Relaxed structures from a DFT study of interstitial H near the interface of Si3N4 on the polar faces of Al0.25Ga0.75N

They can include metastable forms and reference structures, such as a clean host or a free molecule. Learned potentials proposed many of the starting structures, and made any amorphous part.

A periodic cell (Al40Ga110H43N292Si100, charge +1), relaxed in HSE06:
585
Lattice="11.0371 11.4701 0 -11.9201 11.4701 0 -0.3003 -0.2072 23.7841" pbc="T T T"
H -4.191 10.312 0.017
H 7.297 10.304 0.026
N 0.041 6.632 0.532
N -1.722 12.672 0.47
N 9.757 12.672 0.475
N -0.403 18.103 0.535
N -2.305 4.41 0.676
N -2.746 15.88 0.679
N 0.752 3.523 0.835
N 2.126 8.899 0.846
N -0.914 9.681 0.823
N -7.174 11.078 0.768
N 4.305 11.076 0.771
N 6.551 13.449 0.802
N -4.929 13.452 0.805
N -8.088 14.186 0.832
N 3.391 14.186 0.83
N 0.31 14.994 0.835
N -5.83 16.498 0.767
N 5.647 16.497 0.762
N 1.681 20.372 0.846
N -1.358 21.152 0.831
N -3.174 7.373 0.916
N -6.235 8.043 0.912
N 5.246 8.041 0.921
N -3.615 18.842 0.925
N 3.101 5.806 0.97
N -4.009 10.42 1.003
N 7.472 10.418 1.012
N -10.284 11.886 0.96
N 1.197 11.885 0.955
N 2.658 17.278 0.962
Ga -3.176 13.968 1.24
Ga 8.303 13.969 1.241
Ga -1.339 7.857 1.329
Al -2.228 10.968 1.311
Al 9.252 10.97 1.321
Al -0.035 13.148 1.349
Ga -1.781 19.329 1.335
Al 0.405 1.679 1.355
Ga -0.527 4.873 1.391
Ga -3.645 5.574 1.438
Ga 1.788 7.05 1.374
Al 0.84 10.188 1.419
Ga -5.383 11.744 1.419
Ga 6.098 11.743 1.422
Ga -8.557 12.364 1.434
Ga 2.922 12.364 1.432
Ga -6.234 14.662 1.397
Ga 5.247 14.661 1.394
Ga -0.968 16.343 1.394
Ga -4.086 17.042 1.446
Ga 1.346 18.523 1.373
Al 0.396 21.66 1.425
Ga 2.579 4.093 1.459
Al 4.765 6.268 1.459
Ga -4.491 8.631 1.541
Ga -7.578 9.33 1.492
Ga 3.902 9.329 1.497
Ga 2.139 15.566 1.453
Al 4.322 17.739 1.451
Ga 6.988 8.629 1.553
N -2.252 10.933 3.229
N 9.227 10.934 3.241
N 0.356 1.755 3.272
N -0.516 4.845 3.305
N -1.377 7.839 3.289
N 0.862 10.073 3.327
N -0.083 13.223 3.266
N -3.128 13.984 3.253
N 8.351 13.984 3.251
N -0.956 16.316 3.309
N -1.821 19.309 3.297
N 0.416 21.544 3.334
N 2.574 4.052 3.407
N -3.653 5.546 3.363
N 4.827 6.327 3.382
N 1.732 7.11 3.373
N -4.531 8.612 3.45
N -7.583 9.321 3.418
N 3.899 9.319 3.423
N -5.395 11.673 3.368
N 6.087 11.672 3.372
N -8.428 12.424 3.383
N 3.053 12.423 3.38
N -6.261 14.792 3.358
N 5.221 14.79 3.353
N 2.136 15.523 3.4
N -4.094 17.014 3.372
N 4.385 17.799 3.372
N 1.29 18.582 3.37
N 6.949 8.61 3.462
Ga -2.277 4.285 3.946
Al 3.041 5.827 3.917
Ga -0.932 9.644 3.923
Ga -10.235 11.915 3.913
Ga 1.247 11.914 3.908
Ga -1.82 12.706 3.929
Ga 9.655 12.711 3.939
Ga -4.926 13.48 3.919
Ga 6.557 13.482 3.922
Ga -2.716 15.754 3.948
Al 2.6 17.299 3.913
Ga -1.375 21.113 3.935
Ga 0.8 3.519 3.961
Ga -0.035 6.605 3.987
Ga -3.149 7.34 3.972
Al -6.264 8.078 4.01
Al 5.216 8.076 4.02
Al 2.139 8.852 3.994
Ga -4.026 10.433 3.963
Ga 7.453 10.432 3.973
Ga -7.135 11.141 4.031
Ga 4.345 11.142 4.032
Ga -8.018 14.222 3.988
Ga 3.464 14.223 3.982
Ga 0.365 14.986 3.953
Al -5.832 16.523 3.978
Al 5.647 16.525 3.969
Ga -0.475 18.08 3.989
Ga -3.59 18.808 3.984
Al 1.697 20.323 3.996
N 2.557 17.311 5.844
N -1.383 1.222 5.894
N 0.772 3.539 5.918
N -2.228 4.296 5.897
N 2.999 5.838 5.851
N -0.034 6.553 5.939
N -3.145 7.357 5.909
N -6.288 8.127 5.891
N 5.193 8.124 5.904
N -9.316 8.849 5.899
N 2.164 8.848 5.897
N -0.943 9.645 5.876
N 7.421 10.447 5.929
N -4.057 10.452 5.917
N -10.229 11.925 5.891
N 1.255 11.925 5.885
N -1.818 12.686 5.883
N -4.939 13.423 5.896
N 6.548 13.424 5.897
N -8.025 14.216 5.934
N 3.457 14.216 5.925
N 0.342 15.005 5.907
N -2.665 15.762 5.906
N -5.813 16.508 5.869
N 5.665 16.51 5.856
N -0.475 18.031 5.941
N -3.588 18.82 5.926
N -1.389 21.11 5.891
N -7.113 11.125 5.984
N 4.369 11.125 5.984
Ga -2.717 2.495 6.507
Ga 2.565 4.044 6.514
Al -0.498 4.797 6.518
Ga -3.606 5.555 6.491
Ga -6.705 6.317 6.508
Ga 4.771 6.315 6.517
Al 1.717 7.091 6.481
Ga -1.368 7.869 6.525
Ga -4.505 8.64 6.498
Ga 6.976 8.637 6.513
Al -7.586 9.361 6.519
Al 3.892 9.363 6.52
Ga -10.65 10.14 6.545
Ga 0.83 10.142 6.538
Ga -2.268 10.907 6.533
Ga 9.211 10.913 6.541
Al -5.376 11.677 6.525
Al 6.105 11.681 6.526
Ga -0.054 13.201 6.543
Ga -3.16 13.946 6.484
Ga -6.254 14.724 6.535
Ga 5.23 14.726 6.525
Ga 2.134 15.518 6.51
Al -0.92 16.268 6.497
Ga -4.047 17.019 6.499
Al 1.281 18.562 6.486
Ga -1.814 19.335 6.546
Ga 0.383 1.733 6.552
Ga -8.471 12.428 6.559
Ga 3.012 12.431 6.556
N -0.49 4.785 8.416
N -3.653 5.551 8.428
N 1.718 7.094 8.374
N -4.537 8.623 8.444
N -7.561 9.325 8.411
N 3.919 9.327 8.414
N -5.387 11.681 8.432
N 6.093 11.684 8.433
N -3.163 13.936 8.428
N -0.895 16.252 8.389
N 1.282 18.561 8.38
N 0.413 1.694 8.525
N -2.721 2.498 8.451
N 2.605 3.999 8.479
N -6.653 6.313 8.47
N 4.825 6.307 8.488
N -1.378 7.906 8.468
N 6.947 8.612 8.469
N -10.643 10.18 8.522
N 0.843 10.185 8.514
N -2.268 10.902 8.488
N 9.211 10.908 8.495
N -8.503 12.464 8.525
N 2.982 12.467 8.521
N -0.022 13.163 8.52
N -6.29 14.753 8.505
N 5.194 14.752 8.485
N 2.182 15.473 8.473
N -4.078 16.989 8.453
N -1.836 19.361 8.502
Ga -2.674 15.728 8.918
Ga -2.284 4.308 9.023
Al -5.373 5.032 9.044
Ga -0.049 6.598 9.017
Ga -3.171 7.356 9.009
Al -6.259 8.087 9.023
Al 5.213 8.089 9.023
Ga -0.478 18.064 9.02
Ga -3.624 18.794 9.047
Ga -1.393 1.232 9.104
Ga 0.835 3.508 9.125
Ga 3.002 5.806 9.066
Ga -9.328 8.854 9.105
Ga 2.148 8.854 9.1
Ga -4.055 10.402 9.077
Ga 7.426 10.412 9.07
Ga -7.173 11.128 9.059
Ga 4.31 11.133 9.059
Ga -1.826 12.685 9.095
Ga -4.942 13.46 9.08
Ga 6.541 13.47 9.084
Al -8.031 14.22 9.099
Al 3.465 14.224 9.094
Ga 0.424 14.971 9.113
Al -5.809 16.498 9.06
Ga 2.583 17.281 9.084
Ga -0.921 9.683 9.181
Al -10.21 11.914 9.163
Al 1.278 11.916 9.158
Ga -1.369 21.153 9.194
N -2.29 4.313 10.947
N -5.354 5.004 10.94
N -0.042 6.641 10.941
N -3.147 7.381 10.919
N -6.273 8.086 10.912
N 5.193 8.089 10.921
N -2.559 15.667 10.86
N -1.414 1.293 11.05
N 2.894 5.832 11.021
N -4.052 10.411 11.043
N 7.427 10.446 11.041
N -7.218 11.045 11.002
N 4.266 11.049 11.004
N -1.848 12.753 11.043
N -8.034 14.228 11.002
N 3.474 14.229 10.995
N -5.863 16.478 10.972
H -3.125 16.494 10.989
N 2.521 17.309 11.033
N -0.466 18.104 10.952
N -3.641 18.819 10.974
N 0.807 3.49 11.127
N -9.307 8.805 11.076
N 2.168 8.804 11.073
N -10.247 11.909 11.087
N 1.248 11.913 11.083
N -4.887 13.456 11.056
N 6.598 13.458 11.057
N 0.422 14.942 11.118
N -0.925 9.749 11.205
N -1.385 21.202 11.216
Ga -0.522 4.863 11.522
Ga 4.646 6.297 11.537
Ga 6.956 8.68 11.548
Ga -0.847 16.317 11.538
Al 0.346 1.702 11.645
Al -2.693 2.581 11.574
Ga -3.622 5.62 11.578
Ga -6.697 6.274 11.555
Ga -1.398 7.897 11.6
Ga -4.503 8.594 11.561
Al -7.558 9.262 11.598
Al 3.906 9.279 11.599
Ga -5.461 11.629 11.589
Ga 6.014 11.665 11.594
Al -0.079 13.164 11.639
Al -3.139 14.003 11.578
Ga -6.277 14.671 11.638
Ga 5.233 14.706 11.625
Ga -1.844 19.345 11.614
Al 1.626 7.082 11.67
Ga -2.348 11.014 11.747
Ga -8.46 12.421 11.702
Ga 3.032 12.438 11.701
Al 1.232 18.544 11.674
Ga 2.58 4.041 11.782
Ga 9.135 11.035 11.762
Ga 2.193 15.519 11.778
Ga -10.548 10.106 11.868
Ga 0.934 10.116 11.862
Ga -4.598 17.451 11.963
H 0.234 1.5 13.224
H -0.213 12.982 13.217
H -8.226 12.586 13.282
H 3.264 12.592 13.283
N -2.536 2.95 13.379
N -0.688 5.202 13.448
N 5.068 6.091 13.418
N 6.982 8.222 13.42
N -4.507 8.282 13.449
N -5.823 11.499 13.423
N 5.657 11.506 13.428
N -2.995 14.424 13.369
N -1.124 16.664 13.448
N -3.408 5.77 13.493
N -6.47 6.109 13.452
N 1.378 7.159 13.545
N -1.499 7.815 13.492
N 0.95 18.623 13.548
N -1.922 19.283 13.507
N -7.428 8.691 13.552
N 4.051 8.679 13.554
N -3.839 17.254 13.627
N 2.954 4.305 13.652
N -6.348 14.607 13.728
N 5.132 14.616 13.73
N 2.513 15.753 13.656
N -9.918 9.828 13.815
N 1.574 9.834 13.81
N -2.9 11.481 13.802
N 8.579 11.48 13.812
H -0.024 4.538 13.873
Si -2.33 4.57 13.927
H -7.222 9.624 13.943
H -5.375 14.847 13.943
H 6.102 14.868 13.944
Si -2.75 16.023 13.941
H -0.47 15.998 13.896
Si -3.094 7.412 14.007
Si -5.996 7.619 14.041
Si 5.477 7.62 14.049
H 4.253 9.61 13.953
Si -0.229 6.841 14.114
Si -0.647 18.309 14.125
Si -3.494 18.923 14.069
Si -7.366 16.116 14.211
Si 4.112 16.129 14.216
H 0.456 2.653 14.304
Si 2.367 8.346 14.316
H 0.021 14.117 14.31
Si 1.938 19.82 14.316
H -2.158 10.99 14.353
H 9.318 10.993 14.37
Si -4.522 11.194 14.487
Si 6.955 11.221 14.498
Si -6.31 12.818 14.462
Si 5.164 12.837 14.458
Si -3.078 13.2 14.565
Si 8.404 13.211 14.57
N 0.559 3.4 15
N 0.12 14.867 15.003
Si 2.175 3.92 15.122
Si -10.582 10.61 15.113
Si 0.9 10.607 15.108
N -4.655 12.865 15.147
Si 1.74 15.383 15.123
N 6.823 12.877 15.155
N -10.393 12.283 15.376
N 1.086 12.279 15.375
N -0.803 10.651 15.525
N -1.246 22.129 15.539
N -2.272 4.321 15.592
N -2.697 15.774 15.602
N -3.023 7.857 15.712
N -8.547 14.225 15.695
N 2.931 14.219 15.704
N -3.446 19.381 15.742
N -1.371 1.847 15.763
N -5.797 7.663 15.751
N 5.691 7.664 15.751
N -4.893 10.187 15.787
N 6.578 10.189 15.78
N -7.26 11.953 15.769
N 4.217 11.953 15.769
N -1.81 13.31 15.752
N -0.393 6.793 15.864
N -7.22 16.32 15.937
N 4.257 16.314 15.947
N -0.834 18.261 15.871
Si -0.857 3.468 16.022
N 2.807 8.049 16.001
N -8.676 8.054 16.006
Si -1.285 14.923 16.036
Si -0.094 0.817 16.139
Si -0.536 12.275 16.132
Si -8.896 12.664 16.139
Si 2.581 12.66 16.143
H -2.442 5.107 16.204
N 1.943 5.265 16.249
H -2.873 16.563 16.207
N 1.502 16.732 16.25
Si -4.45 8.595 16.29
Si 7.026 8.613 16.31
Si -1.681 7.585 16.748
Si -7.11 7.938 16.747
Si 4.369 7.939 16.747
N -10.192 10.034 16.75
N 1.281 10.022 16.743
Si -6.21 10.874 16.78
Si 5.262 10.88 16.779
Si -7.387 14.826 16.837
Si 4.09 14.824 16.843
Si -2.103 19.07 16.771
H -5.504 13.539 16.927
H 5.974 13.54 16.932
Si 0.486 5.759 17.005
Si 0.05 17.223 17.013
Si 3.435 5.407 17.054
Si -0.37 10.199 17.147
Si 2.995 16.874 17.056
Si -0.802 21.683 17.159
Si -8.971 9.17 17.449
Si 2.505 9.167 17.448
N -7.24 9.585 17.375
N 4.237 9.584 17.371
N -0.41 4.222 17.465
N -0.845 15.687 17.474
N -6.232 13.844 17.576
N 5.242 13.839 17.581
H -4.67 6.057 17.696
H -5.105 17.532 17.698
N -1.186 8.918 17.786
N -9.33 12.845 17.781
N 2.142 12.838 17.785
N -1.608 20.397 17.803
N -0.142 0.327 17.863
N -2.079 6.435 17.942
N 4.055 6.712 17.949
N -0.589 11.787 17.853
N -2.517 17.91 17.948
N -4.403 8.779 18.004
N 7.071 8.783 18.015
N -5.081 11.603 18.031
N 6.395 11.6 18.033
N 3.607 18.183 17.951
N 3.496 4.018 18.052
N 3.049 15.485 18.058
H -9.885 12.107 18.187
H 1.582 12.103 18.188
N 0.601 6.756 18.436
N 0.161 18.223 18.442
H -3.185 13.624 18.545
H 8.292 13.626 18.55
Si -3.55 6 18.651
Si -4.116 10.371 18.73
Si 7.362 10.376 18.741
Si -3.988 17.473 18.657
Si -9.244 14.213 18.795
Si 2.232 14.209 18.797
Si -1.417 3.9 18.904
Si -1.856 15.368 18.912
N -1.827 2.22 18.977
Si -6.023 12.763 19.01
Si 5.452 12.762 19.013
N -2.267 13.687 18.973
N -3.123 4.438 19.2
Si -0.912 6.521 19.227
N -9.374 8.854 19.184
N 2.108 8.852 19.182
N -3.562 15.91 19.203
Si -1.35 17.992 19.237
Si -1.114 0.696 19.279
N -2.505 10.681 19.349
Si -1.557 12.16 19.273
N 8.975 10.684 19.355
Si -1.375 9.304 19.486
Si -1.812 20.78 19.501
Si -4.979 8.133 19.568
Si 6.498 8.135 19.579
Si 4.272 6.288 19.673
Si 3.831 17.757 19.673
N 1.307 3.041 19.826
Si 1.6 7.273 19.786
N -6.941 11.413 19.808
N 4.536 11.409 19.811
N 0.865 14.509 19.829
Si 1.161 18.744 19.79
N -0.545 4.987 19.93
N -0.986 16.456 19.936
N -8.095 13.771 19.969
N 3.384 13.766 19.968
N -6.498 16.386 20.027
N 4.98 16.383 20.027
N 2.562 5.87 20.122
N -3.983 6.869 20.099
N -6.586 7.935 20.119
N 4.891 7.935 20.121
N 2.121 17.339 20.127
N -4.423 18.341 20.104
N -1.585 7.782 20.169
N -4.841 9.762 20.169
N 6.639 9.764 20.177
N -5.52 13.965 20.224
N 5.957 13.962 20.226
N -2.026 19.254 20.175
Si -4.374 4.063 20.296
Si -4.815 15.535 20.297
N -0.028 9.897 20.433
Si -9.76 10.073 20.425
Si 1.716 10.071 20.422
N -9.781 11.799 20.353
N 1.695 11.797 20.356
Si 1.126 4.667 20.468
Si 0.688 16.137 20.472
N -0.468 21.369 20.45
Si -7.024 14.846 20.613
Si 4.454 14.844 20.612
Si -6.696 9.749 20.651
Si 4.78 9.749 20.656
Si -8.148 12.21 20.651
Si 3.328 12.207 20.654
Si 1.129 1.608 20.905
Si 0.686 13.076 20.906
N -0.488 0.943 20.998
H -0.386 10.708 20.95
N -0.932 12.412 20.995
H -0.823 22.184 20.965
Si -2.789 7.38 21.319
H 0.147 8.226 21.346
Si -3.23 18.851 21.326
N 0.694 7.367 21.396
N 0.253 18.837 21.4
H -0.29 19.698 21.353
N -8.339 9.897 21.516
N 3.137 9.896 21.518
Si -4.218 10.097 21.767
Si 7.259 10.099 21.776
N -4.133 4.329 22.034
N -3.547 11.751 22.016
N 7.932 11.752 22.022
N -4.575 15.8 22.036
N 0.773 4.833 22.181
N -1.935 6.033 22.211
N -3.282 8.747 22.175
N 8.195 8.748 22.181
N 0.332 16.303 22.185
N -2.377 17.504 22.215
N -5.949 10.156 22.252
N 5.527 10.154 22.257
H -4.353 12.302 22.326
H 7.127 12.304 22.333
N -7.853 12.417 22.329
N 3.623 12.415 22.331
N -7.414 15.118 22.268
N 4.063 15.117 22.266
Si -1.667 1.258 22.379
N 1.668 2.301 22.394
N -1.37 3.038 22.383
H -6.019 6.143 22.393
H 5.46 6.143 22.398
Si -2.11 12.728 22.375
N 1.224 13.77 22.395
N -1.814 14.508 22.382
Si -0.17 6.242 22.491
Si -0.61 17.712 22.495
Si -2.522 4.409 22.688
Si -2.964 15.879 22.69
Si -7.428 10.834 22.802
Si 4.048 10.832 22.806
Si -6.159 16.223 22.796
Si 5.319 16.223 22.791
Si 0.368 3.353 22.895
Si -8.5 13.886 22.895
Si 2.978 13.886 22.894
Si -0.075 14.823 22.896
H 1.896 8.679 23.61
H -1.261 9.456 23.585
H 1.447 20.154 23.611
H -1.705 20.928 23.593
H -3.528 7.329 23.691
H -6.505 7.886 23.677
H 4.979 7.884 23.686
H -3.972 18.798 23.7
